Relaxed structures from a DFT study of an O dangling bond (backed by one Si) near the interface of SiO2 on Si(001) under 1.5% biaxial tension

They can include metastable forms and reference structures, such as a clean host or a free molecule. Learned potentials proposed many of the starting structures, and made any amorphous part.

A periodic cell (H11O138Si266, charge -1), relaxed in HSE06:
415
Lattice="11.0519 11.0519 0 -11.0519 11.0519 0 0.5807 0.1501 29.684" pbc="T T T"
O -8.187 8.316 0.188
O 2.863 8.315 0.186
O -2.619 2.753 0.318
O -2.599 13.792 0.291
Si 1.704 7.204 0.608
Si 3.992 9.441 0.641
Si -7.065 9.452 0.646
Si -6.593 15.224 0.621
Si 4.479 15.237 0.65
Si 1.708 18.265 0.625
Si -1.74 9.246 0.737
Si -9.735 12.334 0.704
Si 1.326 12.324 0.717
Si -1.741 20.308 0.731
Si -3.458 7.498 0.797
Si -3.689 12.646 0.777
Si 7.354 12.655 0.808
Si -3.453 18.556 0.784
Si -1.514 3.832 0.912
Si -1.482 14.868 0.868
Si 2.886 5.503 1.847
Si -5.376 8.335 1.935
Si 5.679 8.328 1.933
Si 2.892 16.563 1.858
Si -2.628 5.603 2.016
Si 0.101 8.318 1.961
Si -8.192 11.07 1.977
Si 2.869 11.06 1.981
Si -5.302 13.858 2.033
Si -2.604 16.649 1.974
Si 0.099 19.382 1.962
Si -2.616 11.008 2.075
Si 8.436 11.008 2.083
Si 5.752 13.866 2.068
Si 0.062 2.644 2.159
Si 0.069 13.694 2.159
Si 4.302 6.867 3.244
Si 1.521 4.143 3.287
Si -6.748 6.876 3.254
Si -9.578 9.703 3.337
Si 1.475 9.694 3.336
Si 4.288 12.449 3.311
Si -6.759 12.451 3.3
Si 1.524 15.195 3.29
Si -3.99 4.228 3.409
Si -1.184 6.89 3.365
Si -4.091 9.714 3.377
Si 6.959 9.71 3.378
Si -3.981 15.273 3.369
Si -1.183 17.939 3.351
Si -1.262 12.334 3.486
Si 9.79 12.335 3.491
Si -8.151 8.277 4.609
Si 2.904 8.27 4.606
Si -8.148 13.828 4.65
Si -2.641 19.339 4.649
Si -2.628 2.774 4.719
Si 0.178 5.507 4.695
Si -5.417 5.557 4.711
Si -2.641 8.293 4.655
Si -5.427 11.092 4.718
Si 5.626 11.089 4.722
Si -2.631 13.828 4.706
Si 2.901 13.827 4.657
Si -5.406 16.601 4.69
Si 0.176 16.561 4.691
Si 0.146 11.007 4.779
Si 0.145 22.06 4.784
Si -1.218 4.134 6.038
Si -4.012 6.929 6.031
Si 1.551 6.906 6.011
Si -6.803 9.665 6.005
Si 4.249 9.661 6.004
Si -9.523 12.446 6.032
Si 1.526 12.444 6.034
Si -4.026 12.464 6.046
Si -6.777 15.205 6.019
Si -1.221 15.186 6.031
Si 4.267 15.206 6.03
Si -4.012 17.975 6.023
Si 1.548 17.959 6.01
Si -1.273 9.639 6.059
Si 7.026 12.461 6.051
Si -1.273 20.687 6.056
Si -2.622 16.573 7.349
Si 0.147 2.755 7.392
Si -2.621 5.521 7.352
Si 2.91 5.533 7.38
Si -5.405 8.311 7.367
Si 0.138 8.261 7.36
Si 5.649 8.306 7.364
Si -8.164 11.049 7.364
Si 2.888 11.047 7.364
Si -2.641 11.062 7.381
Si 8.412 11.057 7.382
Si -5.399 13.838 7.376
Si 0.142 13.808 7.39
Si 5.652 13.838 7.379
Si 2.903 16.587 7.386
Si 0.136 19.313 7.36
Si 1.53 4.139 8.719
Si -1.236 6.884 8.7
Si 4.288 6.92 8.729
Si -4.035 9.693 8.721
Si 1.499 9.664 8.7
Si 7.018 9.689 8.72
Si -6.783 12.445 8.687
Si -1.253 12.432 8.736
Si 4.269 12.443 8.689
Si 9.801 12.43 8.736
Si -4 15.207 8.711
Si 1.525 15.192 8.721
Si 7.052 15.206 8.713
Si -1.237 17.936 8.699
Si 4.286 17.974 8.731
Si 1.499 20.716 8.699
Si -2.637 8.271 10.011
Si 8.416 8.27 10.013
Si -5.424 11.095 10.049
Si 5.63 11.093 10.049
Si 0.139 5.506 10.05
Si 2.883 8.307 10.062
Si 0.134 11.034 10.062
Si -8.132 13.814 10.059
Si -2.639 13.825 10.08
Si 2.919 13.814 10.058
Si 8.414 13.823 10.079
Si -5.366 16.586 10.061
Si 0.137 16.56 10.053
Si 5.684 16.587 10.061
Si 2.881 19.36 10.064
Si 0.135 22.085 10.064
Si -1.236 4.148 11.415
Si 4.313 4.147 11.403
Si -3.987 6.913 11.404
Si 1.523 6.878 11.388
Si 7.066 6.914 11.404
Si -1.277 9.632 11.361
Si 9.777 9.633 11.365
Si -6.806 9.731 11.395
Si 4.248 9.731 11.392
Si -9.508 12.417 11.385
Si 1.543 12.418 11.383
Si -4.07 12.471 11.416
Si 6.985 12.468 11.418
Si -1.238 15.203 11.417
Si 4.313 15.199 11.403
Si 1.52 17.933 11.392
Si 0.172 2.742 12.7
Si 2.952 5.529 12.735
Si 0.08 8.213 12.695
Si -5.4 8.34 12.664
Si 5.653 8.341 12.664
Si -2.71 11.003 12.652
Si 8.348 11.005 12.66
Si 0.171 13.795 12.697
Si 2.951 16.581 12.736
Si 0.081 19.27 12.704
Si -2.608 5.533 12.781
Si -8.163 11.083 12.814
Si 2.89 11.084 12.81
Si -5.405 13.867 12.844
Si 5.649 13.867 12.843
Si -2.61 16.586 12.782
Si -1.301 12.381 13.886
Si 9.758 12.381 13.897
Si 1.58 4.113 14.044
Si 4.333 6.991 14.033
Si 1.457 9.578 13.985
Si 1.579 15.165 14.045
Si 4.33 18.043 14.036
Si 1.455 20.637 13.999
Si -4.068 9.667 14.071
Si 6.986 9.666 14.073
Si -1.242 6.888 14.169
Si -6.79 12.487 14.224
Si 4.263 12.487 14.222
Si -3.983 15.271 14.187
Si 7.074 15.266 14.188
Si -1.246 17.944 14.171
Si -0.018 10.916 15.207
Si 11.036 10.921 15.233
Si -2.533 13.757 15.333
Si 8.528 13.76 15.344
Si 0.223 5.452 15.405
Si -2.688 8.312 15.448
Si 2.858 8.283 15.358
Si 0.221 16.507 15.403
Si 2.859 19.336 15.367
Si -5.226 5.839 15.472
Si 5.825 5.843 15.476
Si 8.359 8.31 15.457
Si -5.379 11.062 15.49
Si 5.674 11.066 15.488
Si 3.072 3.031 15.575
Si 3.072 14.081 15.576
O 1.037 11.944 15.925
O 1.031 0.885 15.971
Si -0.774 3.686 16.591
Si -0.784 14.738 16.577
Si 4.254 4.706 16.679
Si 1.805 6.641 16.706
Si -6.95 9.751 16.697
Si 4.099 9.753 16.684
Si -1.543 9.901 16.69
Si 9.504 9.898 16.7
Si -3.664 12.219 16.71
Si 7.389 12.22 16.713
Si 4.252 15.76 16.679
Si 1.8 17.694 16.711
O 2.347 2.646 17.037
Si -4.045 7.226 17.045
Si 0.823 13.092 17.046
O 2.337 13.691 17.039
Si 0.835 2.045 17.089
Si 7.003 7.225 17.057
O 3.038 5.686 17.222
O -2.585 11.074 17.207
O 8.459 11.071 17.216
O 3.033 16.734 17.231
H -7.855 10.68 17.428
H 3.193 10.684 17.413
H -1.208 4.099 17.939
O -5.96 15.105 17.909
H -1.204 15.132 17.936
O 5.082 15.111 17.922
O 1.022 7.293 17.977
O -0.931 9.108 17.986
O -4.189 13.113 17.966
O 6.856 13.119 17.969
O 1.016 18.331 17.989
O -0.941 20.147 17.993
Si -5.559 8.651 18.179
Si 5.482 8.656 18.176
O 0.355 1.309 18.431
O 0.333 12.322 18.377
Si 6.401 14.52 18.643
O -3.421 4.539 18.651
O -1.399 6.565 18.726
Si -0.319 7.79 18.723
Si -4.659 14.507 18.653
O -3.422 15.578 18.653
O -1.404 17.598 18.73
Si -0.331 18.83 18.731
Si -2.964 6.098 18.907
Si -2.972 17.134 18.923
O -4.935 9.928 19.012
O 6.09 9.948 19.004
O -6.151 7.626 19.324
O 4.885 7.637 19.313
Si 0.102 1.259 20.033
Si 0.081 12.285 19.968
O -5.119 14.183 20.14
O 5.939 14.207 20.141
O 0.109 8.272 20.202
O 0.095 19.3 20.214
O -1.511 12.225 20.318
O 9.537 12.203 20.316
O -3.225 6.352 20.5
Si -5.243 10.525 20.499
Si 5.794 10.518 20.5
O -10.337 10.877 20.531
O 0.728 10.903 20.534
O -6.199 11.81 20.525
O 4.851 11.83 20.548
O 0.76 13.628 20.53
O -3.216 17.375 20.519
O 0.75 2.559 20.655
O -7.707 13.933 20.757
O 3.364 13.953 20.801
Si -6.349 7.78 20.932
Si 4.66 7.778 20.924
Si -6.244 13.374 20.994
Si 4.852 13.383 21.001
O -3.819 10.971 21.097
O 7.218 10.961 21.097
O 1.761 16.029 21.132
O 1.766 4.929 21.165
O 3.148 7.316 21.227
Si 0.064 9.564 21.177
Si 0.047 20.608 21.176
O -5.985 9.318 21.312
O 5.01 9.333 21.294
O 3.179 18.386 21.254
Si -2.285 11.289 21.409
Si 8.761 11.278 21.402
Si 1.908 14.406 21.352
O -1.498 9.879 21.474
O 9.537 9.86 21.486
Si 1.935 3.288 21.567
O -5.383 6.81 21.783
O 5.679 6.857 21.762
Si 2.442 6.079 22.048
Si -3.907 6.183 21.967
Si -3.931 17.232 21.978
Si 2.446 17.179 22.05
O -3.984 4.63 22.443
O -5.667 13.533 22.501
O 5.36 13.586 22.524
O -4.032 15.688 22.468
O 0.822 9.24 22.553
O 0.811 20.269 22.551
O -2.199 12.042 22.822
O 8.83 12.036 22.813
O 3.656 5.403 22.862
O 1.658 13.961 22.879
O 3.587 16.375 22.869
O 1.913 2.949 23.061
O 1.417 6.754 23.111
O -3.147 7.025 23.123
O 1.404 17.792 23.115
O -3.152 18.069 23.134
Si -4.784 14.555 23.378
Si 6.317 14.578 23.376
H 2.078 14.436 23.599
Si 0.732 8.084 23.683
Si 0.717 19.139 23.694
O -0.808 7.777 24.004
O -0.811 18.806 24.024
O -3.734 13.641 24.222
O 7.326 13.643 24.224
Si -2.833 12.3 24.274
Si 8.238 12.3 24.275
Si 4.025 5.213 24.396
O -5.709 15.332 24.445
O 5.398 15.398 24.429
Si 4.026 16.235 24.403
Si -2.265 7.313 24.453
Si -2.28 18.361 24.464
O -3.688 10.97 24.706
O 7.372 10.984 24.723
O 4.376 6.691 24.981
O 1.424 8.616 25.033
O 1.436 19.648 25.035
O 2.802 15.39 25.068
O 4.219 17.694 25.052
O 2.797 4.613 25.225
O 9.497 12.566 25.25
O -2.16 5.922 25.294
O -1.568 12.568 25.257
O -2.164 16.971 25.31
O -2.892 8.517 25.368
O 8.163 8.521 25.378
O -5.413 8.894 25.468
O 5.647 8.957 25.523
H -8.151 10.625 25.474
H 2.921 10.608 25.498
Si -3.992 9.681 25.656
Si 7.082 9.702 25.682
O 0.834 2.758 25.88
O 0.833 13.797 25.896
Si -6.338 7.733 26.143
Si 4.747 7.739 26.134
Si -8.804 9.484 26.121
Si 2.257 9.46 26.127
Si -0.644 2.285 26.335
Si 2.113 3.655 26.296
Si 2.113 14.678 26.346
Si -0.667 13.324 26.357
O -1.466 3.654 26.715
Si -1.873 5.231 26.73
O 3.403 8.449 26.728
O -7.65 8.484 26.741
O -1.452 14.712 26.728
Si -1.88 16.288 26.748
O -7.776 13.754 26.919
O 3.252 13.749 27.015
O -5.529 15.218 27.141
O 5.488 15.215 27.147
O -5.489 6.862 27.239
O -4.017 10.321 27.158
O 7.088 10.349 27.184
O 1.216 21.111 27.245
O 5.583 6.878 27.254
O 1.233 10.055 27.255
O -0.645 6.064 27.418
O 1.688 15.853 27.358
O -0.652 17.125 27.438
O -0.425 1.165 27.517
O 1.65 4.681 27.465
O -0.422 12.204 27.524
O -5.585 12.512 27.48
O 5.464 12.506 27.491
O -3.258 5.388 27.564
O -3.248 16.443 27.594
Si -6.364 13.924 27.668
Si 4.697 13.913 27.719
Si -4.846 16.534 27.809
Si 6.204 16.527 27.806
Si 0.243 10.889 28.232
Si 11.286 10.905 28.223
Si -4.793 11.29 28.201
Si 6.271 11.29 28.217
Si 0.623 5.562 28.307
Si 0.634 16.629 28.295
O 10.168 9.89 28.849
O -0.877 9.878 28.853
O 1.457 6.781 28.988
O 5.22 10.344 29.019
O -5.837 10.356 29.026
O 1.455 17.829 29.008
H -3.163 18.454 29.04
H -3.157 7.378 29.052
O -3.709 11.993 29.173
O 7.32 12.013 29.206
O -6.589 14.257 29.248
O 4.492 14.245 29.294
H 2.473 2.347 29.401
O -0.009 4.594 29.422
H 2.482 13.391 29.415
O 0.057 15.567 29.357
O 5.922 16.448 29.41
O -5.14 16.451 29.412
O -10.017 11.376 29.547
O 1.038 11.375 29.552
